Relaxed structures from a DFT study of the reaction RuCp2 → Ru(C5H5)* + C5H5* (dissociative adsorption) on bare Ru(0001)

They can include metastable forms and reference structures, such as a clean host or a free molecule. Learned potentials proposed many of the starting structures, and made any amorphous part.

A slab (C10H10Ru65), relaxed in r2SCAN+rVV10 with the first 32 atoms held:
85
Lattice="10.788 0 0 -5.394 9.3427 0 0 0 25" pbc="T T F"
Ru 0 1.557 6
Ru 2.697 1.557 6
Ru 5.394 1.557 6
Ru 8.091 1.557 6
Ru -1.348 3.893 6
Ru 1.349 3.893 6
Ru 4.046 3.893 6
Ru 6.743 3.893 6
Ru -2.697 6.229 6
Ru 0 6.229 6
Ru 2.697 6.229 6
Ru 5.394 6.229 6
Ru -4.045 8.564 6
Ru -1.348 8.564 6
Ru 1.349 8.564 6
Ru 4.046 8.564 6
Ru 1.349 0.779 8.126
Ru 4.045 0.779 8.126
Ru 6.743 0.779 8.126
Ru 9.44 0.779 8.126
Ru 0 3.114 8.126
Ru 2.697 3.114 8.126
Ru 5.394 3.114 8.126
Ru 8.091 3.114 8.126
Ru -1.348 5.45 8.126
Ru 1.349 5.45 8.126
Ru 4.046 5.45 8.126
Ru 6.743 5.45 8.126
Ru -2.697 7.786 8.126
Ru 0 7.786 8.126
Ru 2.697 7.786 8.126
Ru 5.394 7.786 8.126
Ru 5.393 1.549 10.237
Ru 2.688 1.564 10.235
Ru 8.096 1.564 10.235
Ru -1.353 3.891 10.231
Ru 1.349 3.89 10.23
Ru 4.033 3.899 10.241
Ru 6.751 3.898 10.24
Ru -0.001 6.232 10.243
Ru -0.002 1.554 10.266
Ru -2.697 6.232 10.254
Ru 2.691 6.231 10.255
Ru 5.391 6.225 10.253
Ru -4.052 8.569 10.261
Ru -1.345 8.568 10.251
Ru 1.341 8.569 10.251
Ru 4.048 8.57 10.261
Ru 1.343 0.786 12.3
Ru 4.053 0.778 12.315
Ru 6.73 0.776 12.315
Ru 9.44 0.787 12.3
Ru -0.002 3.112 12.294
Ru 2.71 3.104 12.277
Ru 5.39 3.123 12.288
Ru 8.074 3.103 12.277
Ru 4.071 5.445 12.294
Ru 6.708 5.446 12.294
Ru -2.736 7.798 12.297
Ru 2.729 7.799 12.296
Ru 5.391 7.778 12.301
Ru -1.385 5.453 12.376
Ru 1.375 5.453 12.379
Ru -0.003 7.868 12.499
C -0.008 6.961 14.431
C -0.755 4.705 14.453
C 0.714 4.697 14.452
C -1.197 6.065 14.461
C 1.173 6.052 14.462
Ru 5.391 0 14.551
H 5.424 3.011 14.622
H -1.339 3.874 14.827
H 1.289 3.859 14.827
H -2.142 6.385 14.884
H 2.118 6.362 14.892
C 5.409 2.097 15.21
H -0.006 7.666 15.339
H 3.217 1.721 15.496
H 7.589 1.673 15.526
C 6.56 1.43 15.744
C 4.236 1.455 15.728
C 4.664 0.418 16.598
C 6.098 0.403 16.609
H -1.376 9.079 17.131
H 1.327 9.05 17.15

A slab (C10H10Ru65), relaxed in r2SCAN+rVV10 with the first 32 atoms held:
85
Lattice="10.788 0 0 -5.394 9.3427 0 0 0 25" pbc="T T F"
Ru 0 1.557 6
Ru 2.697 1.557 6
Ru 5.394 1.557 6
Ru 8.091 1.557 6
Ru -1.348 3.893 6
Ru 1.349 3.893 6
Ru 4.046 3.893 6
Ru 6.743 3.893 6
Ru -2.697 6.229 6
Ru 0 6.229 6
Ru 2.697 6.229 6
Ru 5.394 6.229 6
Ru -4.045 8.564 6
Ru -1.348 8.564 6
Ru 1.349 8.564 6
Ru 4.046 8.564 6
Ru 1.349 0.779 8.126
Ru 4.045 0.779 8.126
Ru 6.743 0.779 8.126
Ru 9.44 0.779 8.126
Ru 0 3.114 8.126
Ru 2.697 3.114 8.126
Ru 5.394 3.114 8.126
Ru 8.091 3.114 8.126
Ru -1.348 5.45 8.126
Ru 1.349 5.45 8.126
Ru 4.046 5.45 8.126
Ru 6.743 5.45 8.126
Ru -2.697 7.786 8.126
Ru 0 7.786 8.126
Ru 2.697 7.786 8.126
Ru 5.394 7.786 8.126
Ru 5.381 1.559 10.236
Ru 8.101 1.567 10.225
Ru -1.35 3.889 10.23
Ru 1.349 3.887 10.232
Ru 4.035 3.895 10.247
Ru 6.746 3.902 10.23
Ru -2.702 6.236 10.244
Ru 0.001 6.23 10.239
Ru 1.349 8.565 10.246
Ru 0.002 1.556 10.264
Ru 2.697 1.557 10.258
Ru 2.685 6.242 10.272
Ru 5.388 6.23 10.256
Ru -4.05 8.571 10.266
Ru -1.343 8.57 10.259
Ru 4.046 8.566 10.262
Ru 1.346 0.78 12.305
Ru 4.069 0.778 12.349
Ru 6.725 0.808 12.271
Ru 9.453 0.798 12.296
Ru -0.01 3.11 12.302
Ru 2.73 3.101 12.291
Ru 5.379 3.14 12.28
Ru 8.08 3.104 12.267
Ru 4.06 5.449 12.299
Ru 6.696 5.444 12.289
Ru -1.402 5.461 12.35
Ru -2.741 7.795 12.296
Ru 2.719 7.816 12.331
Ru 5.388 7.783 12.304
Ru 1.361 5.437 12.378
Ru 0.017 7.829 12.461
C 0.46 4.579 14.438
C -0.993 4.763 14.437
C -1.269 6.168 14.412
C 0.02 6.914 14.419
C 1.084 5.87 14.475
Ru 0.668 9.144 14.537
H 6.936 2.643 14.691
H 0.935 3.674 14.799
H -1.669 4.009 14.818
H -2.181 6.606 14.804
H 2.038 6.056 14.953
C 6.731 1.767 15.291
H -0.007 7.609 15.329
H 8.71 0.717 15.39
C 7.671 0.762 15.683
H 4.551 2.007 15.738
C 5.464 1.448 15.872
C 1.599 9.179 16.526
C 5.629 0.269 16.648
H 2.034 8.306 16.987
H -0.543 9.112 17.205

A slab (C10H10Ru65), relaxed in r2SCAN+rVV10 with the first 32 atoms held:
85
Lattice="10.788 0 0 -5.394 9.3427 0 0 0 25" pbc="T T F"
Ru 0 1.557 6
Ru 2.697 1.557 6
Ru 5.394 1.557 6
Ru 8.091 1.557 6
Ru -1.348 3.893 6
Ru 1.349 3.893 6
Ru 4.046 3.893 6
Ru 6.743 3.893 6
Ru -2.697 6.229 6
Ru 0 6.229 6
Ru 2.697 6.229 6
Ru 5.394 6.229 6
Ru -4.045 8.564 6
Ru -1.348 8.564 6
Ru 1.349 8.564 6
Ru 4.046 8.564 6
Ru 1.349 0.779 8.126
Ru 4.045 0.779 8.126
Ru 6.743 0.779 8.126
Ru 9.44 0.779 8.126
Ru 0 3.114 8.126
Ru 2.697 3.114 8.126
Ru 5.394 3.114 8.126
Ru 8.091 3.114 8.126
Ru -1.348 5.45 8.126
Ru 1.349 5.45 8.126
Ru 4.046 5.45 8.126
Ru 6.743 5.45 8.126
Ru -2.697 7.786 8.126
Ru 0 7.786 8.126
Ru 2.697 7.786 8.126
Ru 5.394 7.786 8.126
Ru 8.092 1.562 10.246
Ru -1.358 3.894 10.242
Ru 1.349 3.886 10.243
Ru 6.745 3.897 10.237
Ru -2.7 6.236 10.245
Ru -0.001 6.219 10.222
Ru -1.353 8.562 10.242
Ru -0.002 1.546 10.254
Ru 2.696 1.565 10.265
Ru 5.394 1.557 10.251
Ru 4.041 3.894 10.25
Ru 2.697 6.24 10.259
Ru 5.391 6.231 10.262
Ru -4.047 8.573 10.266
Ru 1.344 8.56 10.272
Ru 4.034 8.568 10.256
Ru 1.345 0.783 12.307
Ru 4.038 0.78 12.312
Ru 6.734 0.777 12.314
Ru 9.459 0.789 12.294
Ru -0.025 3.088 12.328
Ru 2.733 3.085 12.295
Ru 5.381 3.145 12.286
Ru 8.068 3.12 12.278
Ru 1.394 5.428 12.335
Ru 6.726 5.445 12.297
Ru -1.36 5.502 12.326
Ru 4.076 5.46 12.3
Ru -2.714 7.809 12.298
Ru -0.031 7.794 12.346
Ru 5.37 7.789 12.305
Ru 2.718 7.779 12.358
C 0.105 4.608 14.113
H -0.061 3.497 14.265
H 6.813 2.171 14.405
C -0.969 5.556 14.441
C 1.38 5.182 14.506
Ru 0.988 8.458 14.508
H 2.211 4.546 14.794
H -1.896 5.184 14.872
C 6.807 1.268 15.011
H 8.972 0.683 15.05
C -0.314 6.677 15.165
C 1.086 6.396 15.287
C 7.969 0.541 15.43
H 4.675 1.152 15.709
C 5.686 0.776 15.763
H -0.903 7.171 15.926
H 1.644 6.536 16.203
C 2.188 8.974 16.43
C 0.783 9.105 16.634
H 2.843 8.271 16.919
H 0.194 8.534 17.336

A slab (C10H10Ru65), relaxed in r2SCAN+rVV10 with the first 32 atoms held:
85
Lattice="10.788 0 0 -5.394 9.3427 0 0 0 25" pbc="T T F"
Ru 0 1.557 6
Ru 2.697 1.557 6
Ru 5.394 1.557 6
Ru 8.091 1.557 6
Ru -1.348 3.893 6
Ru 1.348 3.893 6
Ru 4.045 3.893 6
Ru 6.743 3.893 6
Ru -2.697 6.228 6
Ru 0 6.228 6
Ru 2.697 6.228 6
Ru 5.394 6.228 6
Ru -4.045 8.564 6
Ru -1.348 8.564 6
Ru 1.348 8.564 6
Ru 4.045 8.564 6
Ru 1.348 0.779 8.126
Ru 4.045 0.779 8.126
Ru 6.743 0.779 8.126
Ru 9.44 0.779 8.126
Ru 0 3.114 8.126
Ru 2.697 3.114 8.126
Ru 5.394 3.114 8.126
Ru 8.091 3.114 8.126
Ru -1.348 5.45 8.126
Ru 1.348 5.45 8.126
Ru 4.045 5.45 8.126
Ru 6.743 5.45 8.126
Ru -2.697 7.786 8.126
Ru 0 7.786 8.126
Ru 2.697 7.786 8.126
Ru 5.394 7.786 8.126
Ru 4.044 3.893 10.246
Ru 2.694 6.229 10.245
Ru 5.393 6.23 10.244
Ru -1.35 8.567 10.246
Ru 0 1.558 10.259
Ru 2.699 1.56 10.259
Ru 5.387 1.56 10.257
Ru 8.087 1.559 10.258
Ru -1.351 3.895 10.26
Ru 1.349 3.896 10.256
Ru 6.737 3.896 10.256
Ru -2.702 6.228 10.254
Ru 0.001 6.229 10.255
Ru -4.046 8.564 10.257
Ru 1.345 8.563 10.257
Ru 4.044 8.562 10.255
Ru 1.305 0.808 12.288
Ru 4.042 0.8 12.35
Ru 6.778 0.808 12.287
Ru 9.435 0.773 12.304
Ru 0.003 3.121 12.306
Ru 2.687 3.143 12.299
Ru 5.396 3.141 12.298
Ru 8.082 3.12 12.306
Ru -1.352 5.403 12.293
Ru 1.366 5.43 12.298
Ru 6.718 5.431 12.297
Ru 4.042 5.455 12.31
Ru -2.717 7.782 12.322
Ru 0.012 7.785 12.325
Ru 2.719 7.785 12.295
Ru 5.364 7.785 12.295
C -1.342 7.308 14.602
C 3.3 0.191 14.711
C 4.749 0.209 14.718
H -1.329 6.229 14.705
C -2.531 8.145 14.667
C -0.175 8.174 14.669
H -3.542 7.796 14.822
H 0.845 7.851 14.828
H 2.654 1.043 14.866
H 5.373 1.076 14.874
Ru -1.361 8.459 16.495
H -0.055 6.503 18.202
H -2.749 6.56 18.202
C 4.057 0.256 18.336
C -2.097 7.419 18.251
C -0.67 7.388 18.251
C -0.198 8.737 18.306
C -2.512 8.786 18.305
H 0.835 9.049 18.312
H -3.531 9.141 18.311
H 4.08 1.334 18.363

A slab (C10H10Ru65), relaxed in r2SCAN+rVV10 with the first 32 atoms held:
85
Lattice="10.788 0 0 -5.394 9.3427 0 0 0 25" pbc="T T F"
Ru 0 1.557 6
Ru 2.697 1.557 6
Ru 5.394 1.557 6
Ru 8.091 1.557 6
Ru -1.348 3.893 6
Ru 1.349 3.893 6
Ru 4.046 3.893 6
Ru 6.743 3.893 6
Ru -2.697 6.229 6
Ru 0 6.229 6
Ru 2.697 6.229 6
Ru 5.394 6.229 6
Ru -4.045 8.564 6
Ru -1.348 8.564 6
Ru 1.349 8.564 6
Ru 4.046 8.564 6
Ru 1.349 0.779 8.126
Ru 4.045 0.779 8.126
Ru 6.743 0.779 8.126
Ru 9.44 0.779 8.126
Ru 0 3.114 8.126
Ru 2.697 3.114 8.126
Ru 5.394 3.114 8.126
Ru 8.091 3.114 8.126
Ru -1.348 5.45 8.126
Ru 1.349 5.45 8.126
Ru 4.046 5.45 8.126
Ru 6.743 5.45 8.126
Ru -2.697 7.786 8.126
Ru 0 7.786 8.126
Ru 2.697 7.786 8.126
Ru 5.394 7.786 8.126
Ru 2.692 1.555 10.245
Ru 4.043 3.9 10.243
Ru 6.743 3.889 10.245
Ru -0.007 6.228 10.247
Ru 2.7 6.226 10.246
Ru 5.384 6.226 10.24
Ru 4.038 8.572 10.245
Ru 0.006 1.556 10.252
Ru 5.386 1.564 10.256
Ru 8.099 1.564 10.258
Ru -1.349 3.903 10.25
Ru 1.347 3.895 10.251
Ru -2.702 6.231 10.258
Ru -4.047 8.562 10.259
Ru -1.345 8.569 10.251
Ru 1.349 8.559 10.255
Ru 1.35 0.799 12.303
Ru 4.068 0.809 12.295
Ru 6.743 0.784 12.296
Ru 9.426 0.805 12.298
Ru 2.823 3.05 12.347
Ru -0.121 3.05 12.346
Ru 5.382 3.094 12.296
Ru 8.104 3.092 12.298
Ru -1.334 5.447 12.302
Ru 4.021 5.438 12.309
Ru 6.746 5.44 12.334
Ru 1.351 5.593 12.348
Ru 0.035 7.793 12.295
Ru 2.67 7.789 12.296
Ru 5.385 7.799 12.337
Ru -2.666 7.809 12.392
Ru 1.357 3.885 14.105
C 7.078 5.835 14.443
C 5.768 6.45 14.411
C 5.901 7.89 14.446
C -2.733 6.936 14.483
C -3.442 8.176 14.486
H 4.863 5.93 14.708
H 7.252 4.885 14.935
H -1.73 6.815 14.875
H 5.168 8.522 14.933
H -3.037 9.101 14.882
H -0.997 3.845 15.943
H 0.579 1.676 15.953
H 3.148 2.505 16.05
C 0.917 2.699 15.997
C 2.273 3.136 16.042
C 0.081 3.851 15.991
C 0.918 5.003 16.039
H 0.593 6.032 16.043
C 2.269 4.56 16.082
H 3.139 5.197 16.12

A slab (C10H10Ru65), relaxed in r2SCAN+rVV10 with the first 32 atoms held:
85
Lattice="10.788 0 0 -5.394 9.3427 0 0 0 25" pbc="T T F"
Ru 0 1.557 6
Ru 2.697 1.557 6
Ru 5.394 1.557 6
Ru 8.091 1.557 6
Ru -1.348 3.893 6
Ru 1.349 3.893 6
Ru 4.046 3.893 6
Ru 6.743 3.893 6
Ru -2.697 6.229 6
Ru 0 6.229 6
Ru 2.697 6.229 6
Ru 5.394 6.229 6
Ru -4.045 8.564 6
Ru -1.348 8.564 6
Ru 1.349 8.564 6
Ru 4.046 8.564 6
Ru 1.349 0.779 8.126
Ru 4.045 0.779 8.126
Ru 6.743 0.779 8.126
Ru 9.44 0.779 8.126
Ru 0 3.114 8.126
Ru 2.697 3.114 8.126
Ru 5.394 3.114 8.126
Ru 8.091 3.114 8.126
Ru -1.348 5.45 8.126
Ru 1.349 5.45 8.126
Ru 4.046 5.45 8.126
Ru 6.743 5.45 8.126
Ru -2.697 7.786 8.126
Ru 0 7.786 8.126
Ru 2.697 7.786 8.126
Ru 5.394 7.786 8.126
Ru -0.005 1.555 10.23
Ru 2.698 1.555 10.23
Ru 5.382 1.563 10.24
Ru 8.1 1.562 10.24
Ru 1.347 3.896 10.243
Ru -1.357 8.571 10.234
Ru 1.348 8.556 10.237
Ru 4.051 8.572 10.236
Ru -1.348 3.897 10.255
Ru 4.04 3.896 10.255
Ru 6.74 3.89 10.254
Ru -2.703 6.234 10.261
Ru 0.003 6.233 10.251
Ru 2.689 6.233 10.251
Ru 5.397 6.234 10.262
Ru -4.048 8.561 10.266
Ru 1.346 0.777 12.293
Ru 4.058 0.769 12.277
Ru 6.738 0.787 12.288
Ru 9.422 0.768 12.277
Ru 5.42 3.11 12.294
Ru 8.058 3.11 12.294
Ru 6.739 5.443 12.301
Ru -1.387 5.463 12.298
Ru 4.077 5.463 12.296
Ru -2.703 7.793 12.3
Ru 0.008 7.786 12.315
Ru 2.685 7.783 12.315
Ru 5.395 7.793 12.3
Ru -0.036 3.117 12.377
Ru 2.725 3.117 12.379
Ru 1.345 5.533 12.5
C 1.341 4.627 14.433
C 0.601 2.369 14.455
C 2.07 2.365 14.451
C 0.154 3.727 14.463
C 2.524 3.722 14.462
H 6.696 0.68 14.622
Ru 1.339 7.01 14.551
H 0.02 1.536 14.829
H 2.648 1.53 14.826
H -0.791 4.045 14.885
H 3.469 4.035 14.891
C 1.325 9.107 15.211
H 1.341 5.332 15.341
H -0.851 8.68 15.549
H 3.52 8.734 15.475
C 2.503 8.468 15.717
C 0.18 8.439 15.755
C 0.652 7.412 16.615
C 2.087 7.43 16.592
H 2.739 6.749 17.118
H 0.036 6.715 17.164

A slab (C10H10Ru65), relaxed in r2SCAN+rVV10 with the first 32 atoms held:
85
Lattice="10.788 0 0 -5.394 9.3427 0 0 0 25" pbc="T T F"
Ru 0 1.557 6
Ru 2.697 1.557 6
Ru 5.394 1.557 6
Ru 8.091 1.557 6
Ru -1.348 3.893 6
Ru 1.349 3.893 6
Ru 4.046 3.893 6
Ru 6.743 3.893 6
Ru -2.697 6.229 6
Ru 0 6.229 6
Ru 2.697 6.229 6
Ru 5.394 6.229 6
Ru -4.045 8.564 6
Ru -1.348 8.564 6
Ru 1.349 8.564 6
Ru 4.046 8.564 6
Ru 1.349 0.779 8.126
Ru 4.045 0.779 8.126
Ru 6.743 0.779 8.126
Ru 9.44 0.779 8.126
Ru 0 3.114 8.126
Ru 2.697 3.114 8.126
Ru 5.394 3.114 8.126
Ru 8.091 3.114 8.126
Ru -1.348 5.45 8.126
Ru 1.349 5.45 8.126
Ru 4.046 5.45 8.126
Ru 6.743 5.45 8.126
Ru -2.697 7.786 8.126
Ru 0 7.786 8.126
Ru 2.697 7.786 8.126
Ru 5.394 7.786 8.126
Ru 5.393 1.543 10.225
Ru 8.094 1.55 10.23
Ru -1.345 3.901 10.246
Ru 4.042 3.892 10.247
Ru 6.745 3.905 10.235
Ru -0.009 6.231 10.232
Ru 2.695 6.226 10.24
Ru 1.342 8.567 10.23
Ru 4.05 8.566 10.244
Ru -0.002 1.562 10.256
Ru 2.694 1.556 10.263
Ru 1.361 3.896 10.274
Ru -2.702 6.229 10.258
Ru 5.392 6.221 10.257
Ru -4.042 8.564 10.266
Ru -1.355 8.563 10.265
Ru 1.343 0.785 12.304
Ru 4.051 0.757 12.296
Ru 6.734 0.794 12.266
Ru 9.45 0.822 12.29
Ru -0.015 3.103 12.301
Ru 2.704 3.079 12.332
Ru 5.423 3.116 12.271
Ru 8.111 3.115 12.279
Ru -1.382 5.429 12.29
Ru 6.724 5.429 12.35
Ru -2.701 7.787 12.306
Ru -0.007 7.795 12.3
Ru 2.724 7.827 12.349
Ru 5.417 7.82 12.297
Ru 1.323 5.447 12.379
Ru 4.068 5.414 12.461
C 3.283 5.862 14.423
C 1.045 6.654 14.445
C 3.286 7.351 14.41
C 1.933 7.817 14.438
Ru 4.88 4.182 14.532
C 1.845 5.467 14.481
H 6.81 1.918 14.687
H 0.022 6.698 14.804
H 4.125 7.919 14.797
H 1.621 8.781 14.82
H 1.526 4.547 14.953
C 6.192 2.571 15.287
H 3.9 5.542 15.331
H 4.248 1.467 15.446
C 4.849 2.323 15.713
H 7.576 4.286 15.676
C 6.616 3.82 15.838
C 4.451 3.408 16.543
C 5.549 4.331 16.626
H 3.489 3.518 17.021
H 5.558 5.265 17.168

A slab (C10H10Ru65), relaxed in r2SCAN+rVV10 with the first 32 atoms held:
85
Lattice="10.788 0 0 -5.394 9.3427 0 0 0 25" pbc="T T F"
Ru 0 1.557 6
Ru 2.697 1.557 6
Ru 5.394 1.557 6
Ru 8.091 1.557 6
Ru -1.348 3.893 6
Ru 1.349 3.893 6
Ru 4.046 3.893 6
Ru 6.743 3.893 6
Ru -2.697 6.229 6
Ru 0 6.229 6
Ru 2.697 6.229 6
Ru 5.394 6.229 6
Ru -4.045 8.564 6
Ru -1.348 8.564 6
Ru 1.349 8.564 6
Ru 4.046 8.564 6
Ru 1.349 0.779 8.126
Ru 4.045 0.779 8.126
Ru 6.743 0.779 8.126
Ru 9.44 0.779 8.126
Ru 0 3.114 8.126
Ru 2.697 3.114 8.126
Ru 5.394 3.114 8.126
Ru 8.091 3.114 8.126
Ru -1.348 5.45 8.126
Ru 1.349 5.45 8.126
Ru 4.046 5.45 8.126
Ru 6.743 5.45 8.126
Ru -2.697 7.786 8.126
Ru 0 7.786 8.126
Ru 2.697 7.786 8.126
Ru 5.394 7.786 8.126
Ru 5.395 1.554 10.246
Ru 8.09 1.554 10.237
Ru -0.01 6.232 10.242
Ru 2.686 6.234 10.222
Ru 5.391 6.234 10.242
Ru 1.349 8.571 10.242
Ru 4.049 8.562 10.245
Ru -0.001 1.558 10.263
Ru 2.701 1.566 10.256
Ru -1.35 3.895 10.25
Ru 1.354 3.887 10.259
Ru 4.04 3.899 10.273
Ru 6.739 3.893 10.252
Ru -2.694 6.226 10.266
Ru -4.042 8.562 10.266
Ru -1.363 8.571 10.253
Ru 1.358 0.797 12.304
Ru 4.038 0.757 12.292
Ru 6.754 0.795 12.278
Ru 9.435 0.793 12.298
Ru -0.012 3.082 12.301
Ru 5.391 3.121 12.318
Ru 8.12 3.11 12.286
Ru -1.399 5.434 12.295
Ru 1.298 5.422 12.336
Ru 4.062 5.475 12.346
Ru 6.743 5.457 12.313
Ru -2.698 7.786 12.307
Ru -0.018 7.82 12.326
Ru 2.741 7.768 12.328
Ru 5.416 7.79 12.297
Ru 2.673 3.099 12.358
C 1.225 6.953 14.113
H 0.345 7.653 14.262
H 6.533 2.349 14.379
C 2.581 7.408 14.446
Ru 4.112 4.272 14.505
C 1.081 5.563 14.506
H 0.114 5.164 14.795
H 2.723 8.398 14.875
H 4.16 1.242 15.049
C 5.758 2.815 14.985
C 3.221 6.281 15.172
C 2.278 5.207 15.288
C 4.55 2.179 15.424
C 5.911 4.031 15.737
H 6.746 4.712 15.673
H 3.939 6.542 15.938
H 2.12 4.648 16.201
C 3.978 2.97 16.434
C 4.802 4.117 16.627
H 3.049 2.759 16.94
H 4.619 4.912 17.334

A slab (C10H10Ru65), relaxed in r2SCAN+rVV10 with the first 32 atoms held:
85
Lattice="10.788 0 0 -5.394 9.3427 0 0 0 25" pbc="T T F"
Ru 0 1.557 6
Ru 2.697 1.557 6
Ru 5.394 1.557 6
Ru 8.091 1.557 6
Ru -1.348 3.893 6
Ru 1.348 3.893 6
Ru 4.045 3.893 6
Ru 6.743 3.893 6
Ru -2.697 6.228 6
Ru 0 6.228 6
Ru 2.697 6.228 6
Ru 5.394 6.228 6
Ru -4.045 8.564 6
Ru -1.348 8.564 6
Ru 1.348 8.564 6
Ru 4.045 8.564 6
Ru 1.348 0.779 8.126
Ru 4.045 0.779 8.126
Ru 6.743 0.779 8.126
Ru 9.44 0.779 8.126
Ru 0 3.114 8.126
Ru 2.697 3.114 8.126
Ru 5.394 3.114 8.126
Ru 8.091 3.114 8.126
Ru -1.348 5.45 8.126
Ru 1.348 5.45 8.126
Ru 4.045 5.45 8.126
Ru 6.743 5.45 8.126
Ru -2.697 7.786 8.126
Ru 0 7.786 8.126
Ru 2.697 7.786 8.126
Ru 5.394 7.786 8.126
Ru -0.004 1.558 10.247
Ru -0.001 6.229 10.245
Ru -1.35 8.566 10.245
Ru 1.347 8.565 10.246
Ru 2.697 1.557 10.255
Ru 5.392 1.555 10.256
Ru 8.091 1.555 10.26
Ru -1.347 3.893 10.259
Ru 1.345 3.897 10.255
Ru 4.042 3.894 10.259
Ru 6.743 3.892 10.258
Ru -2.696 6.231 10.255
Ru 2.691 6.232 10.256
Ru 5.39 6.231 10.258
Ru -4.046 8.566 10.256
Ru 4.04 8.567 10.257
Ru 1.358 0.771 12.316
Ru 4.072 0.776 12.297
Ru 6.715 0.774 12.298
Ru 9.419 0.774 12.346
Ru -0.008 3.132 12.335
Ru 2.734 3.144 12.292
Ru 5.39 3.109 12.305
Ru 8.046 3.139 12.287
Ru -1.361 5.476 12.296
Ru 1.352 5.48 12.298
Ru 4.036 5.455 12.306
Ru 6.745 5.457 12.304
Ru 5.386 7.739 12.289
Ru -2.684 7.765 12.295
Ru -0.006 7.788 12.31
Ru 2.674 7.77 12.299
C 1.007 2.306 14.63
C 10.452 0.378 14.702
C 1.039 0.852 14.671
C 9.575 1.531 14.726
C -0.383 2.729 14.693
H 1.869 2.954 14.731
H 1.922 0.242 14.805
H 4.756 8.69 14.827
H 8.508 1.515 14.886
H -0.732 3.74 14.851
Ru 0.088 1.575 16.503
H 1.974 0.201 18.231
H 2.03 2.898 18.222
C -0.251 0.437 18.316
C 1.115 0.853 18.271
C 9.72 1.612 18.337
C 1.145 2.281 18.26
C -0.206 2.749 18.303
H -0.52 3.782 18.297
H 4.79 8.76 18.325
H 8.642 1.634 18.363

A slab (C10H10Ru65), relaxed in r2SCAN+rVV10 with the first 32 atoms held:
85
Lattice="10.788 0 0 -5.394 9.3427 0 0 0 25" pbc="T T F"
Ru 0 1.557 6
Ru 2.697 1.557 6
Ru 5.394 1.557 6
Ru 8.091 1.557 6
Ru -1.348 3.893 6
Ru 1.349 3.893 6
Ru 4.046 3.893 6
Ru 6.743 3.893 6
Ru -2.697 6.229 6
Ru 0 6.229 6
Ru 2.697 6.229 6
Ru 5.394 6.229 6
Ru -4.045 8.564 6
Ru -1.348 8.564 6
Ru 1.349 8.564 6
Ru 4.046 8.564 6
Ru 1.349 0.779 8.126
Ru 4.045 0.779 8.126
Ru 6.743 0.779 8.126
Ru 9.44 0.779 8.126
Ru 0 3.114 8.126
Ru 2.697 3.114 8.126
Ru 5.394 3.114 8.126
Ru 8.091 3.114 8.126
Ru -1.348 5.45 8.126
Ru 1.349 5.45 8.126
Ru 4.046 5.45 8.126
Ru 6.743 5.45 8.126
Ru -2.697 7.786 8.126
Ru 0 7.786 8.126
Ru 2.697 7.786 8.126
Ru 5.394 7.786 8.126
Ru 0.002 1.556 10.248
Ru 2.686 1.556 10.248
Ru -1.351 3.901 10.244
Ru 4.042 3.903 10.247
Ru 6.737 3.889 10.246
Ru -2.692 6.226 10.24
Ru -0.007 6.227 10.245
Ru 2.699 6.229 10.25
Ru -1.348 8.571 10.246
Ru 4.035 8.57 10.249
Ru 5.381 1.565 10.258
Ru 8.093 1.564 10.255
Ru 1.344 3.896 10.25
Ru 5.393 6.232 10.259
Ru -4.048 8.563 10.259
Ru 1.344 8.559 10.256
Ru 1.341 0.799 12.302
Ru 4.056 0.805 12.298
Ru 6.734 0.784 12.296
Ru 9.413 0.81 12.295
Ru 2.813 3.048 12.348
Ru -0.13 3.053 12.348
Ru 5.375 3.094 12.298
Ru 8.1 3.094 12.296
Ru -1.33 5.438 12.309
Ru 4.025 5.445 12.303
Ru 6.733 5.441 12.334
Ru 1.337 5.594 12.345
Ru -2.693 7.801 12.336
Ru 0.023 7.79 12.296
Ru 2.657 7.794 12.295
Ru 5.358 7.808 12.39
Ru 1.359 3.867 14.107
C 6.428 5.841 14.446
C -3.055 6.467 14.414
C -3.199 7.905 14.448
C 5.443 6.935 14.484
C -4.645 8.18 14.484
H -2.143 5.958 14.711
H 6.261 4.891 14.941
H 4.438 6.811 14.869
H -2.473 8.546 14.933
H -5.058 9.103 14.871
H 2.783 2.089 16.02
C 0.693 2.898 16.049
C 2.12 2.94 16.03
C 0.215 4.237 16.05
C 2.517 4.306 16.016
H 3.534 4.665 15.988
C 1.339 5.11 16.012
H 1.306 6.189 15.988
H 0.078 2.012 16.063
H -0.823 4.531 16.057
